Relaxed structures: Pm-3n Nb3Pt(110) on Pm-3m KZnF3(110)

2 cells of Nb3Pt(110) on 3 of KZnF3(110), with [1-10] along [1-11]; the film is strained by −4.2% and −4.2% in the plane and +4.7% along its normal. The learned potential PET-MAD placed the film on the substrate, for up to three pairs of terminations. DFT then relaxed up to 6 Å on each side of the interface, with the rest of the substrate held and the rest of the film rigid, and the same atoms of each slab alone.

The interface (63 F, 21 K, 48 Nb, 16 Pt and 21 Zn atoms), relaxed in r2SCAN+rVV10:
169
Lattice="4.0344 5.7055 0 -8.0688 5.7055 0 0 0 48" pbc="T T F"
F -6.051 4.292 6.599
F -2.017 4.292 6.599
F 2.018 4.292 6.599
K -4.035 5.515 7.676
K -0.001 5.515 7.676
K -4.035 11.221 7.676
F -0.003 2.564 7.757
Zn -2.019 2.871 7.815
Zn 2.015 2.871 7.815
F -4.037 8.27 7.757
F -0.003 8.27 7.757
Zn -2.019 8.576 7.815
F -6.052 6.984 9.009
F -2.017 6.984 9.009
F 2.017 6.984 9.009
F -2.02 4.135 9.358
F 2.014 4.135 9.358
F -2.02 9.84 9.358
F 0 0.022 10.605
K 0 2.811 10.631
Zn -6.052 5.703 10.601
F -4.034 5.727 10.605
Zn -2.018 5.703 10.601
F 0 5.727 10.605
Zn 2.017 5.703 10.601
K -4.035 8.517 10.631
K 0 8.517 10.631
F -2.017 1.426 12.036
F -6.052 4.279 12.036
F -2.017 4.279 12.036
F 2.017 4.279 12.036
F -6.052 7.132 12.036
F -2.017 7.132 12.036
K 0 0 13.462
F -4.034 2.853 13.462
Zn -2.017 2.853 13.462
F 0 2.853 13.462
Zn 2.017 2.853 13.462
K -4.034 5.705 13.462
K 0 5.706 13.462
F -4.034 8.558 13.462
Zn -2.017 8.558 13.462
F -2.017 1.426 14.889
F -6.052 4.279 14.889
F -2.017 4.279 14.889
F 2.017 4.279 14.889
F -6.052 7.132 14.889
F -2.017 7.132 14.889
F 0 0 16.315
K -4.034 2.853 16.315
K 0 2.853 16.315
Zn -6.052 5.705 16.315
F -4.034 5.705 16.315
Zn -2.017 5.706 16.315
F 0 5.706 16.315
Zn 2.017 5.706 16.315
K -4.034 8.558 16.315
F -2.017 1.426 17.741
F -6.052 4.279 17.741
F -2.017 4.279 17.741
F 2.017 4.279 17.741
F -6.052 7.132 17.741
F -2.017 7.132 17.741
K 0 0 19.168
F -4.034 2.853 19.168
Zn -2.017 2.853 19.168
F 0 2.853 19.168
Zn 2.017 2.853 19.168
K -4.034 5.705 19.168
K 0 5.706 19.168
F -4.034 8.558 19.168
Zn -2.017 8.558 19.168
F -2.017 1.426 20.594
F -6.052 4.279 20.594
F -2.017 4.279 20.594
F 2.017 4.279 20.594
F -6.052 7.132 20.594
F -2.017 7.132 20.594
F -4.048 11.378 21.815
K 0.04 2.801 21.986
Zn -6.064 5.702 22.028
Zn 1.999 5.705 21.986
F -3.995 5.753 21.998
F -0.042 5.829 21.954
K -4.026 8.484 21.955
K -0.008 8.542 22.025
Zn -2.002 5.708 22.071
F -1.9 9.865 23.248
F 1.804 4.252 23.302
F -1.878 1.435 23.464
F -1.862 4.161 23.541
F -6.387 6.978 23.639
F -2.035 6.941 23.769
K -4.058 10.653 24.204
K -4.033 5.351 24.544
K 0.146 5.767 24.568
F -4.253 8.058 24.637
Zn -1.745 2.764 25.05
F -0.026 8.43 25.144
Zn -6.024 7.829 25.571
Zn -2.5 8.023 25.642
F -6.265 5.398 25.856
F 2.81 5.773 26.055
F 0.458 4.41 26.619
F -1.819 5.718 26.578
Nb -3.828 2.747 27.231
Nb -1.714 1.527 27.516
Nb -7.658 5.906 27.488
Nb -5.774 4.243 27.591
Nb 0.914 2.889 28.044
Nb -0.214 5.665 28.129
Nb -4.152 8.569 28.145
Nb -3.213 5.749 28.221
Pt -1.733 3.571 29.206
Pt 2.396 5.021 29.254
Pt -5.672 6.462 29.263
Pt -1.649 7.814 29.277
Nb -0.134 1.503 30.192
Nb -4.16 4.296 30.191
Nb 0.811 7.095 30.172
Nb -3.207 9.977 30.178
Nb 0.337 4.3 31.02
Nb -1.682 5.704 31.096
Nb -3.675 7.162 31.095
Nb -5.72 8.575 31.067
Nb -6.21 5.726 32.047
Nb -2.18 2.854 32.057
Nb 2.876 5.734 32.08
Nb -1.177 8.588 32.065
Pt 0.341 2.161 33.014
Pt -3.694 5.014 33.014
Pt 0.341 6.437 33.012
Pt -3.694 9.29 33.012
Nb -1.175 4.295 33.986
Nb 1.858 4.304 33.984
Nb -5.21 7.148 33.986
Nb -2.177 7.157 33.984
Nb -1.677 1.448 34.924
Nb -3.696 2.871 34.922
Nb -5.711 4.3 34.924
Nb -7.73 5.724 34.922
Nb 0.842 2.868 35.861
Nb -3.193 5.721 35.861
Nb -0.158 5.731 35.863
Nb -4.192 8.584 35.863
Pt -1.677 3.585 36.811
Pt 2.36 5.015 36.808
Pt -5.712 6.438 36.811
Pt -1.675 7.867 36.808
Nb -0.179 1.425 37.793
Nb -4.214 4.277 37.793
Nb 0.86 7.175 37.8
Nb -3.175 10.027 37.8
Nb 0.342 4.299 38.697
Nb -1.675 5.726 38.699
Nb -3.692 7.152 38.697
Nb -5.709 8.579 38.699
Nb -2.177 2.872 39.683
Nb -6.212 5.724 39.683
Nb 2.86 5.723 39.67
Nb -1.175 8.576 39.67
Pt 0.38 2.203 40.547
Pt -3.654 5.056 40.547
Pt 0.309 6.388 40.559
Pt -3.725 9.24 40.559
Nb -1.172 4.278 41.464
Nb 1.871 4.309 41.455
Nb -5.207 7.13 41.464
Nb -2.164 7.162 41.455

The interface (63 F, 21 K, 48 Nb, 16 Pt and 21 Zn atoms), relaxed in r2SCAN+rVV10:
169
Lattice="4.0344 5.7055 0 -8.0688 5.7055 0 0 0 50.4" pbc="T T F"
F -6.051 4.292 7.611
F -2.017 4.292 7.611
F 2.018 4.292 7.611
K -4.035 5.515 8.688
K -0.001 5.515 8.688
K -4.035 11.221 8.688
F -0.003 2.564 8.77
Zn -2.019 2.871 8.828
Zn 2.015 2.871 8.828
F -4.037 8.27 8.77
F -0.003 8.27 8.77
Zn -2.019 8.576 8.828
F -6.052 6.984 10.022
F -2.017 6.984 10.022
F 2.017 6.984 10.022
F -2.02 4.135 10.37
F 2.014 4.135 10.37
F -2.02 9.84 10.37
F 0 0.022 11.617
K 0 2.811 11.643
Zn -6.052 5.703 11.613
F -4.034 5.727 11.617
Zn -2.018 5.703 11.613
F 0 5.727 11.617
Zn 2.017 5.703 11.613
K -4.035 8.517 11.643
K 0 8.517 11.643
F -2.017 1.426 13.048
F -6.052 4.279 13.048
F -2.017 4.279 13.048
F 2.017 4.279 13.048
F -6.052 7.132 13.048
F -2.017 7.132 13.048
K 0 0 14.475
F -4.034 2.853 14.475
Zn -2.017 2.853 14.475
F 0 2.853 14.475
Zn 2.017 2.853 14.475
K -4.034 5.705 14.475
K 0 5.706 14.475
F -4.034 8.558 14.475
Zn -2.017 8.558 14.475
F -2.017 1.426 15.901
F -6.052 4.279 15.901
F -2.017 4.279 15.901
F 2.017 4.279 15.901
F -6.052 7.132 15.901
F -2.017 7.132 15.901
F 0 0 17.327
K -4.034 2.853 17.327
K 0 2.853 17.327
Zn -6.052 5.705 17.327
F -4.034 5.705 17.327
Zn -2.017 5.706 17.327
F 0 5.706 17.327
Zn 2.017 5.706 17.327
K -4.034 8.558 17.327
F -2.017 1.426 18.754
F -6.052 4.279 18.754
F -2.017 4.279 18.754
F 2.017 4.279 18.754
F -6.052 7.132 18.754
F -2.017 7.132 18.754
K 0 0 20.18
F -4.034 2.853 20.18
Zn -2.017 2.853 20.18
F 0 2.853 20.18
Zn 2.017 2.853 20.18
K -4.034 5.705 20.18
K 0 5.706 20.18
F -4.034 8.558 20.18
Zn -2.017 8.558 20.18
F -2.017 1.426 21.606
F -6.052 4.279 21.606
F -2.017 4.279 21.606
F 2.017 4.279 21.606
F -6.052 7.132 21.606
F -2.017 7.132 21.606
K -3.981 2.855 22.931
F -4.032 5.614 23.032
F -8.038 5.705 22.963
Zn -6.048 5.679 23.036
Zn -2.044 5.687 23.011
Zn 2.052 5.718 23.009
F -0.04 5.794 22.998
K -4.195 8.543 23.057
K 0.154 2.823 23.152
F -1.924 1.496 24.392
F -1.992 4.268 24.446
F 2.076 4.385 24.426
F -5.995 6.934 24.512
F -2.206 9.831 24.489
F -2.219 7.021 24.633
K 0.109 5.632 25.538
F 0.046 8.358 25.682
K -8.035 5.698 25.762
Zn -1.92 8.478 25.838
Zn -2.075 2.854 25.885
F -0.143 2.828 26.036
K -4.157 5.808 25.994
F -1.913 4.701 27.127
F 2.034 6.75 27.082
F -3.656 8.358 27.071
F -5.542 4.05 27.278
Zn 0.869 3.203 27.64
Nb -1.3 5.675 28.827
Nb -1.954 8.492 28.846
Nb 1.724 5.787 28.856
Nb -4.884 8.76 28.905
Pt -3.683 10.74 29.949
Pt -3.614 6.527 30.005
Pt 0.296 7.781 29.962
Pt 0.396 3.676 30.051
Nb -2.189 4.267 30.744
Nb -6.18 7.203 30.681
Nb -1.142 1.456 30.77
Nb -5.185 4.355 30.784
Nb -3.647 8.623 31.742
Nb 2.413 4.344 31.785
Nb 0.384 5.754 31.802
Nb -1.64 7.175 31.804
Nb -3.146 2.917 32.696
Nb -0.141 2.874 32.725
Nb -4.185 5.738 32.724
Nb -7.158 5.807 32.686
Pt -1.647 5.034 33.632
Pt -5.652 7.923 33.63
Pt -1.646 9.328 33.648
Pt 2.4 6.472 33.656
Nb 0.88 4.329 34.621
Nb -3.155 7.182 34.621
Nb -0.122 7.191 34.62
Nb -4.156 10.044 34.62
Nb 0.378 1.482 35.559
Nb -1.641 2.905 35.558
Nb -3.656 4.334 35.559
Nb -5.675 5.758 35.558
Nb -1.138 5.755 36.497
Nb 1.897 5.765 36.498
Nb -5.172 8.607 36.497
Nb -2.138 8.618 36.498
Pt 0.378 3.619 37.465
Pt -3.656 6.471 37.465
Pt 0.378 7.901 37.467
Pt -3.656 10.753 37.467
Nb -1.138 1.48 38.441
Nb -5.172 4.333 38.441
Nb -2.143 4.337 38.439
Nb -6.177 7.189 38.439
Nb 2.399 4.332 39.358
Nb 0.379 5.753 39.358
Nb -1.635 7.185 39.358
Nb -3.656 8.606 39.358
Nb -3.174 2.873 40.296
Nb -0.102 2.94 40.297
Nb -7.209 5.726 40.296
Nb -4.136 5.792 40.297
Pt -1.607 5.097 41.285
Pt 2.36 6.421 41.284
Pt -5.641 7.949 41.285
Pt -1.674 9.274 41.284
Nb 0.893 4.342 42.236
Nb -3.141 7.195 42.236
Nb -0.136 7.168 42.225
Nb -4.171 10.021 42.225
Nb -1.635 2.908 42.946
Nb -5.669 5.761 42.946
Nb 0.371 1.473 42.954
Nb -3.664 4.326 42.954

The strained slab of Pm-3n Nb3Pt(110) alone (48 Nb and 16 Pt atoms), relaxed in r2SCAN+rVV10:
64
Lattice="4.0344 5.7055 0 -8.0688 5.7055 0 0 0 28" pbc="T T F"
Nb -1.189 5.641 7.031
Nb 1.834 5.637 7.031
Nb -5.223 8.493 7.031
Nb -2.2 8.49 7.031
Pt 0.371 3.567 7.948
Pt -3.664 6.42 7.948
Pt 0.274 7.71 7.944
Pt -3.761 10.562 7.944
Nb -1.166 1.393 8.791
Nb -5.201 4.246 8.791
Nb -2.224 4.177 8.787
Nb -6.258 7.03 8.787
Nb 2.34 4.212 9.781
Nb 0.323 5.639 9.781
Nb -1.694 7.065 9.781
Nb -3.711 8.492 9.781
Nb -3.196 2.802 10.72
Nb -0.194 2.769 10.725
Nb -4.228 5.622 10.725
Nb -7.231 5.655 10.72
Pt -1.69 4.932 11.645
Pt 2.335 6.344 11.646
Pt -5.724 7.785 11.645
Pt -1.699 9.197 11.646
Nb 0.823 4.208 12.635
Nb -3.211 7.061 12.635
Nb -0.178 7.07 12.633
Nb -4.213 9.923 12.633
Nb 0.322 1.36 13.573
Nb -1.697 2.784 13.571
Nb -3.713 4.213 13.573
Nb -5.732 5.637 13.571
Nb -1.194 5.634 14.51
Nb 1.84 5.644 14.512
Nb -5.229 8.486 14.51
Nb -2.194 8.497 14.512
Pt 0.322 3.498 15.479
Pt -3.713 6.35 15.479
Pt 0.322 7.779 15.48
Pt -3.713 10.632 15.48
Nb -1.194 1.359 16.455
Nb -5.229 4.211 16.455
Nb -2.199 4.216 16.453
Nb -6.234 7.068 16.453
Nb 2.343 4.211 17.371
Nb 0.322 5.632 17.371
Nb -1.692 7.064 17.371
Nb -3.712 8.485 17.371
Nb -3.231 2.752 18.31
Nb -0.158 2.818 18.311
Nb -7.265 5.604 18.31
Nb -4.193 5.671 18.311
Pt -1.663 4.976 19.299
Pt 2.303 6.3 19.298
Pt -5.698 7.828 19.299
Pt -1.731 9.152 19.298
Nb 0.837 4.221 20.25
Nb -0.193 7.047 20.239
Nb -3.198 7.073 20.25
Nb -4.227 9.9 20.239
Nb 0.314 1.352 20.968
Nb -1.691 2.787 20.96
Nb -3.72 4.205 20.968
Nb -5.726 5.639 20.96

The interface (63 F, 21 K, 48 Nb, 16 Pt and 21 Zn atoms), relaxed in r2SCAN+rVV10:
169
Lattice="4.0344 5.7055 0 -8.0688 5.7055 0 0 0 48" pbc="T T F"
F -6.051 4.292 6.538
F -2.017 4.292 6.538
F 2.018 4.292 6.538
K -4.035 5.515 7.614
K -0.001 5.515 7.614
K -4.035 11.221 7.614
F -0.003 2.564 7.696
F -4.037 8.27 7.696
F -0.003 8.27 7.696
Zn -2.019 2.871 7.754
Zn 2.015 2.871 7.754
Zn -2.019 8.576 7.754
F -6.052 6.984 8.948
F -2.017 6.984 8.948
F 2.017 6.984 8.948
F -2.02 4.135 9.297
F 2.014 4.135 9.297
F -2.02 9.84 9.297
F 0 0.022 10.544
Zn -6.052 5.703 10.539
F -4.034 5.727 10.544
Zn -2.018 5.703 10.539
F 0 5.727 10.544
Zn 2.017 5.703 10.539
K 0 2.811 10.57
K -4.035 8.517 10.57
K 0 8.517 10.57
F -2.017 1.426 11.975
F -6.052 4.279 11.975
F -2.017 4.279 11.975
F 2.017 4.279 11.975
F -6.052 7.132 11.975
F -2.017 7.132 11.975
K 0 0 13.401
F -4.034 2.853 13.401
Zn -2.017 2.853 13.401
F 0 2.853 13.401
Zn 2.017 2.853 13.401
K -4.034 5.705 13.401
K 0 5.706 13.401
F -4.034 8.558 13.401
Zn -2.017 8.558 13.401
F -2.017 1.426 14.828
F -6.052 4.279 14.828
F -2.017 4.279 14.828
F 2.017 4.279 14.828
F -6.052 7.132 14.828
F -2.017 7.132 14.828
F 0 0 16.254
K -4.034 2.853 16.254
K 0 2.853 16.254
Zn -6.052 5.705 16.254
F -4.034 5.705 16.254
Zn -2.017 5.706 16.254
F 0 5.706 16.254
Zn 2.017 5.706 16.254
K -4.034 8.558 16.254
F -2.017 1.426 17.68
F -6.052 4.279 17.68
F -2.017 4.279 17.68
F 2.017 4.279 17.68
F -6.052 7.132 17.68
F -2.017 7.132 17.68
K 0 0 19.107
F -4.034 2.853 19.107
Zn -2.017 2.853 19.107
F 0 2.853 19.107
Zn 2.017 2.853 19.107
K -4.034 5.705 19.107
K 0 5.706 19.107
F -4.034 8.558 19.107
Zn -2.017 8.558 19.107
F -2.017 1.426 20.533
F -6.052 4.279 20.533
F -2.017 4.279 20.533
F 2.017 4.279 20.533
F -6.052 7.132 20.533
F -2.017 7.132 20.533
F 0.001 0.015 21.918
K -0.045 2.847 21.944
F -4.049 5.695 21.912
Zn 2.006 5.734 21.934
F -0.012 5.757 21.911
K -4.016 8.551 21.936
Zn -6.066 5.682 21.972
Zn -2.012 5.693 21.965
K -0.016 8.559 21.968
F 1.95 4.196 23.177
F -1.973 4.216 23.369
F -2.038 7.115 23.414
F -2.089 9.96 23.444
F -6.093 7.065 23.482
F 2.04 7.102 23.47
K -3.954 5.722 24.503
F -4.078 2.886 24.623
K 3.994 5.657 24.589
K 0.025 5.825 24.61
Zn 1.96 2.96 24.732
F -4.153 8.548 24.688
F -0.008 2.755 24.823
Zn -2.054 2.867 25.025
Zn -2.041 8.52 25.032
F 1.945 4.627 25.779
F -1.893 4.877 25.961
F -5.483 4.699 26.164
Pt -2.794 7.372 27.26
Pt -3.059 2.463 27.439
Pt 0.929 3.827 27.618
Pt -7.242 5.583 27.703
Nb -1.772 4.96 28.028
Nb -4.713 4.515 28.085
Nb -0.707 1.851 28.198
Nb -5.329 7.531 28.213
Nb 0.86 6.105 29.227
Nb 2.913 4.68 29.322
Nb -1.117 7.531 29.283
Nb -3.128 8.981 29.339
Nb -3.686 6.126 30.023
Nb -2.59 3.309 30.128
Nb 0.346 3.228 30.156
Nb -6.614 6.221 30.207
Pt -1.131 1.127 31.103
Pt -5.126 4.024 31.09
Pt -1.127 5.399 31.092
Pt -5.158 8.315 31.174
Nb 1.369 4.714 32.038
Nb -2.646 7.519 32.056
Nb 0.399 7.592 32.051
Nb -3.61 10.434 32.074
Nb 0.89 1.856 33.019
Nb -1.129 3.28 33.017
Nb -3.144 4.709 33.019
Nb -5.163 6.133 33.017
Nb -0.626 6.129 33.956
Nb 2.409 6.139 33.958
Nb -4.66 8.982 33.956
Nb -1.625 8.992 33.958
Pt -3.144 2.57 34.926
Pt 0.89 3.993 34.925
Pt -7.178 5.422 34.926
Pt -3.144 6.846 34.925
Nb -0.625 1.851 35.899
Nb -4.66 4.704 35.899
Nb -1.627 4.713 35.897
Nb -5.661 7.566 35.897
Nb 2.909 4.703 36.815
Nb 0.894 6.132 36.813
Nb -1.125 7.556 36.815
Nb -3.14 8.985 36.813
Nb -2.649 3.269 37.792
Nb 0.394 3.294 37.794
Nb -6.683 6.122 37.792
Nb -3.641 6.147 37.794
Pt -1.151 1.102 38.661
Pt -5.185 3.955 38.661
Pt -1.1 5.459 38.661
Pt -5.135 8.312 38.661
Nb 1.393 4.71 39.778
Nb -2.641 7.562 39.778
Nb 0.385 7.559 39.775
Nb -3.65 10.412 39.775
Nb 0.893 1.856 40.527
Nb -1.127 3.281 40.52
Nb -3.141 4.709 40.527
Nb -5.162 6.134 40.52
Nb -0.683 6.071 41.492
Nb 2.452 6.209 41.491
Nb -4.717 8.924 41.492
Nb -1.583 9.061 41.491

The strained slab of Pm-3n Nb3Pt(110) alone (48 Nb and 16 Pt atoms), relaxed in r2SCAN+rVV10:
64
Lattice="4.0344 5.7055 0 -8.0688 5.7055 0 0 0 28" pbc="T T F"
Pt 0.776 3.955 7.05
Pt -3.17 2.651 7.051
Pt -7.205 5.504 7.05
Pt -3.258 6.808 7.051
Nb -0.77 1.766 7.632
Nb -4.805 4.619 7.633
Nb -1.622 4.841 7.633
Nb -5.657 7.694 7.633
Nb 2.836 4.731 8.788
Nb 0.819 6.157 8.787
Nb -1.199 7.583 8.788
Nb -3.216 9.01 8.788
Nb 0.261 3.228 9.613
Nb -2.657 3.38 9.613
Nb -3.773 6.081 9.613
Nb -6.691 6.233 9.612
Pt -1.206 1.152 10.611
Pt -5.241 4.005 10.612
Pt -1.19 5.455 10.613
Pt -5.225 8.308 10.612
Nb 1.297 4.694 11.536
Nb -2.738 7.547 11.536
Nb 0.341 7.62 11.534
Nb -3.693 10.473 11.534
Nb 0.819 1.879 12.5
Nb -1.2 3.303 12.499
Nb -3.215 4.731 12.5
Nb -5.234 6.155 12.499
Nb -0.697 6.152 13.437
Nb 2.338 6.162 13.439
Nb -4.732 9.005 13.437
Nb -1.697 9.015 13.439
Pt -3.215 2.592 14.408
Pt 0.819 4.016 14.406
Pt -7.25 5.445 14.408
Pt -3.215 6.869 14.406
Nb -0.697 1.874 15.38
Nb -4.731 4.726 15.38
Nb -1.698 4.736 15.378
Nb -5.733 7.588 15.378
Nb 2.838 4.726 16.296
Nb 0.823 6.155 16.295
Nb -1.197 7.578 16.296
Nb -3.211 9.008 16.295
Nb -2.72 3.292 17.273
Nb 0.322 3.317 17.276
Nb -6.754 6.145 17.273
Nb -3.712 6.169 17.276
Pt -1.222 1.125 18.142
Pt -5.257 3.977 18.142
Pt -1.172 5.482 18.143
Pt -5.206 8.335 18.143
Nb 1.322 4.732 19.259
Nb -2.713 7.585 19.259
Nb 0.313 7.582 19.256
Nb -3.721 10.435 19.256
Nb 0.822 1.879 20.009
Nb -1.199 3.304 20.001
Nb -3.212 4.732 20.009
Nb -5.233 6.156 20.001
Nb -0.754 6.094 20.973
Nb 2.38 6.231 20.972
Nb -4.788 8.947 20.973
Nb -1.654 9.084 20.972
